Relaxed structures: Fm-3m MgO(100) on Pn-3m Cu2O(110)

6 cells of MgO(100) on 2 of Cu2O(110), with [011] along [1-10]; the film is strained by +1.3% and −4.5% in the plane and +1.0% along its normal. The learned potential PET-MAD placed the film on the substrate, for up to three pairs of terminations. DFT then relaxed up to 6 Å on each side of the interface, with the rest of the substrate held and the rest of the film rigid, and the same atoms of each slab alone.

The interface (64 Cu, 54 Mg and 86 O atoms), relaxed in r2SCAN+rVV10:
204
Lattice="0 5.996 0 -8.4796 0 0 0 0 56" pbc="T T F"
Cu -6.662 3.002 7.529
Cu -2.422 3.002 7.529
O -6.235 0.005 8.211
O -1.995 0.005 8.211
O -8.43 3.002 8.182
O -4.191 3.002 8.182
Cu -5.117 1.411 8.34
Cu -0.877 1.411 8.34
Cu -5.115 4.595 8.344
Cu -0.875 4.595 8.344
Cu -7.337 0.005 9.658
Cu -3.097 0.005 9.658
Cu -7.556 2.997 9.845
Cu -3.316 2.997 9.845
O -8.429 0.005 11.158
O -4.189 0.005 11.158
Cu -5.24 1.518 11.201
Cu -1 1.518 11.201
O -6.327 3.004 11.225
O -2.087 3.004 11.225
Cu -5.236 4.486 11.196
Cu -0.996 4.486 11.196
Cu -7.42 0 12.68
Cu -3.18 0 12.68
Cu -7.42 2.998 12.68
Cu -3.18 2.998 12.68
O -6.36 0 14.179
O -2.12 0 14.179
Cu -5.3 1.499 14.179
Cu -1.06 1.499 14.179
O -4.24 2.998 14.179
O 0 2.998 14.179
Cu -5.3 4.497 14.179
Cu -1.06 4.497 14.179
Cu -7.42 0 15.678
Cu -3.18 0 15.678
Cu -7.42 2.998 15.678
Cu -3.18 2.998 15.678
O -4.24 0 17.177
O 0 0 17.177
Cu -5.3 1.499 17.177
Cu -1.06 1.499 17.177
O -6.36 2.998 17.177
O -2.12 2.998 17.177
Cu -5.3 4.497 17.177
Cu -1.06 4.497 17.177
Cu -7.42 0 18.676
Cu -3.18 0 18.676
Cu -7.42 2.998 18.676
Cu -3.18 2.998 18.676
O -6.36 0 20.175
O -2.12 0 20.175
Cu -5.3 1.499 20.175
Cu -1.06 1.499 20.175
O -4.24 2.998 20.175
O 0 2.998 20.175
Cu -5.3 4.497 20.175
Cu -1.06 4.497 20.175
Cu -7.42 0 21.674
Cu -3.18 0 21.674
Cu -7.42 2.998 21.674
Cu -3.18 2.998 21.674
O -4.24 0 23.173
O 0 0 23.173
Cu -5.3 1.499 23.173
Cu -1.06 1.499 23.173
O -6.36 2.998 23.173
O -2.12 2.998 23.173
Cu -5.3 4.497 23.173
Cu -1.06 4.497 23.173
Cu -7.42 0 24.672
Cu -3.18 0 24.672
Cu -7.42 2.998 24.672
Cu -3.18 2.998 24.672
Cu -5.302 1.453 26.016
O -0.173 3.025 26.021
Cu -5.278 4.522 25.962
Cu -1.22 1.481 26.233
O -4.216 2.975 26.164
O -6.397 5.976 26.159
Cu -1.24 4.555 26.256
O -2.394 0.031 26.356
Cu -7.573 0.007 27.606
Cu -2.906 2.891 27.611
Cu -7.836 3.014 27.677
Cu -3.656 0.187 27.82
Cu -5.264 3.046 27.913
Cu -1.148 1.495 29.08
Cu -1.093 4.589 29.108
O -8.443 0.055 29.219
O -2.173 3.066 29.318
O -4.907 5.989 29.28
Cu -6.141 1.46 29.364
O -7.276 2.996 29.409
Cu -3.696 4.363 29.444
Cu -6.202 4.567 29.382
Mg -7.881 0.022 31.474
Mg -7.839 3.018 31.474
Mg -2.178 2.985 31.529
O -3.595 4.508 31.537
Mg -4.973 0.048 31.56
Mg -2.181 0.04 31.64
O -6.408 1.495 31.556
O -3.591 1.521 31.637
O -0.777 1.521 31.572
O -6.403 4.544 31.555
O -0.788 4.513 31.572
Mg -4.999 2.989 31.662
O -7.84 0.02 33.685
O -5.003 0.013 33.7
O -2.182 0.012 33.707
Mg -6.435 1.504 33.693
Mg -3.589 1.519 33.716
Mg -0.76 1.528 33.686
O -7.825 3.017 33.676
O -5.015 3.024 33.703
O -2.185 3.023 33.705
Mg -6.435 4.531 33.686
Mg -3.591 4.514 33.726
Mg -0.761 4.507 33.679
Mg -7.839 0.019 35.813
Mg -5.012 0.019 35.82
Mg -2.178 0.019 35.82
O -6.423 1.518 35.815
O -3.597 1.519 35.821
O -0.768 1.52 35.815
Mg -7.835 3.019 35.812
Mg -5.014 3.018 35.822
Mg -2.179 3.018 35.819
O -6.424 4.518 35.817
O -3.597 4.516 35.824
O -0.767 4.516 35.817
O -7.837 0.021 37.937
O -5.01 0.021 37.937
O -2.183 0.021 37.937
Mg -6.423 1.52 37.937
Mg -3.597 1.52 37.937
Mg -0.77 1.52 37.937
O -7.837 3.019 37.937
O -5.01 3.019 37.937
O -2.183 3.019 37.937
Mg -6.423 4.518 37.937
Mg -3.597 4.518 37.937
Mg -0.77 4.518 37.937
Mg -7.837 0.021 40.051
Mg -5.01 0.021 40.051
Mg -2.183 0.021 40.051
O -6.423 1.52 40.051
O -3.597 1.52 40.051
O -0.77 1.52 40.051
Mg -7.837 3.019 40.051
Mg -5.01 3.019 40.051
Mg -2.183 3.019 40.051
O -6.423 4.518 40.051
O -3.597 4.518 40.051
O -0.77 4.518 40.051
O -7.837 0.021 42.164
O -5.01 0.021 42.164
O -2.183 0.021 42.164
Mg -6.423 1.52 42.164
Mg -3.597 1.52 42.164
Mg -0.77 1.52 42.164
O -7.837 3.019 42.164
O -5.01 3.019 42.164
O -2.183 3.019 42.164
Mg -6.423 4.518 42.164
Mg -3.597 4.518 42.164
Mg -0.77 4.518 42.164
Mg -7.838 0.02 44.28
Mg -5.011 0.02 44.28
Mg -2.185 0.02 44.28
O -6.425 1.519 44.262
O -3.599 1.519 44.262
O -0.772 1.519 44.262
Mg -7.838 3.018 44.28
Mg -5.011 3.018 44.28
Mg -2.185 3.018 44.28
O -6.425 4.517 44.262
O -3.599 4.517 44.262
O -0.772 4.517 44.262
O -7.84 0.02 46.371
O -5.013 0.02 46.371
O -2.187 0.02 46.371
Mg -6.426 1.519 46.389
Mg -3.599 1.519 46.389
Mg -0.773 1.519 46.389
O -7.84 3.018 46.371
O -5.013 3.018 46.371
O -2.187 3.018 46.371
Mg -6.426 4.517 46.389
Mg -3.599 4.517 46.389
Mg -0.773 4.517 46.389
Mg -7.84 0.02 48.494
Mg -5.013 0.02 48.494
Mg -2.187 0.02 48.494
O -6.426 1.519 48.507
O -3.6 1.519 48.507
O -0.773 1.519 48.507
Mg -7.84 3.018 48.494
Mg -5.013 3.018 48.494
Mg -2.187 3.018 48.494
O -6.426 4.517 48.507
O -3.6 4.517 48.507
O -0.773 4.517 48.507

The strained slab of Fm-3m MgO(100) alone (54 Mg and 54 O atoms), relaxed in r2SCAN+rVV10:
108
Lattice="0 5.996 0 -8.4796 0 0 0 0 30.24" pbc="T T F"
O -6.431 1.533 6.627
O -3.604 1.533 6.627
O -0.778 1.533 6.627
O -6.431 4.531 6.627
O -3.604 4.531 6.627
O -0.778 4.531 6.627
Mg -7.844 0.034 6.666
Mg -5.017 0.034 6.666
Mg -2.191 0.034 6.666
Mg -7.844 3.032 6.666
Mg -5.017 3.032 6.666
Mg -2.191 3.032 6.666
O -7.844 0.034 8.772
O -5.017 0.034 8.772
O -2.191 0.034 8.772
Mg -6.431 1.533 8.765
Mg -3.604 1.533 8.765
Mg -0.777 1.533 8.765
O -7.844 3.032 8.772
O -5.017 3.032 8.772
O -2.191 3.032 8.772
Mg -6.431 4.531 8.765
Mg -3.604 4.531 8.765
Mg -0.777 4.531 8.765
Mg -7.844 0.034 10.888
Mg -5.017 0.034 10.888
Mg -2.191 0.034 10.888
O -6.43 1.533 10.888
O -3.604 1.533 10.888
O -0.777 1.533 10.888
Mg -7.844 3.032 10.888
Mg -5.017 3.032 10.888
Mg -2.191 3.032 10.888
O -6.43 4.531 10.888
O -3.604 4.531 10.888
O -0.777 4.531 10.888
O -7.843 0.034 13.007
O -5.017 0.034 13.007
O -2.19 0.034 13.007
Mg -6.43 1.533 13.007
Mg -3.604 1.533 13.007
Mg -0.777 1.533 13.007
O -7.843 3.032 13.007
O -5.017 3.032 13.007
O -2.19 3.032 13.007
Mg -6.43 4.531 13.007
Mg -3.604 4.531 13.007
Mg -0.777 4.531 13.007
Mg -7.843 0.034 15.12
Mg -5.017 0.034 15.12
Mg -2.19 0.034 15.12
O -6.43 1.533 15.12
O -3.604 1.533 15.12
O -0.777 1.533 15.12
Mg -7.843 3.032 15.12
Mg -5.017 3.032 15.12
Mg -2.19 3.032 15.12
O -6.43 4.531 15.12
O -3.604 4.531 15.12
O -0.777 4.531 15.12
O -7.843 0.034 17.233
O -5.017 0.034 17.233
O -2.19 0.034 17.233
Mg -6.43 1.533 17.233
Mg -3.604 1.533 17.233
Mg -0.777 1.533 17.233
O -7.843 3.032 17.233
O -5.017 3.032 17.233
O -2.19 3.032 17.233
Mg -6.43 4.531 17.233
Mg -3.604 4.531 17.233
Mg -0.777 4.531 17.233
Mg -7.845 0.034 19.349
Mg -5.018 0.034 19.349
Mg -2.192 0.034 19.349
O -6.432 1.533 19.331
O -3.605 1.533 19.331
O -0.779 1.533 19.331
Mg -7.845 3.032 19.349
Mg -5.018 3.032 19.349
Mg -2.192 3.032 19.349
O -6.432 4.531 19.331
O -3.605 4.531 19.331
O -0.779 4.531 19.331
O -7.847 0.034 21.44
O -5.02 0.034 21.44
O -2.194 0.034 21.44
O -7.847 3.032 21.44
O -5.02 3.032 21.44
O -2.194 3.032 21.44
Mg -6.433 1.533 21.458
Mg -3.606 1.533 21.458
Mg -0.78 1.533 21.458
Mg -6.433 4.531 21.458
Mg -3.606 4.531 21.458
Mg -0.78 4.531 21.458
Mg -7.847 0.034 23.563
Mg -5.02 0.034 23.563
Mg -2.193 0.034 23.563
O -6.433 1.533 23.576
O -3.607 1.533 23.576
O -0.78 1.533 23.576
Mg -7.847 3.031 23.563
Mg -5.02 3.031 23.563
Mg -2.193 3.031 23.563
O -6.433 4.531 23.576
O -3.607 4.531 23.576
O -0.78 4.531 23.576
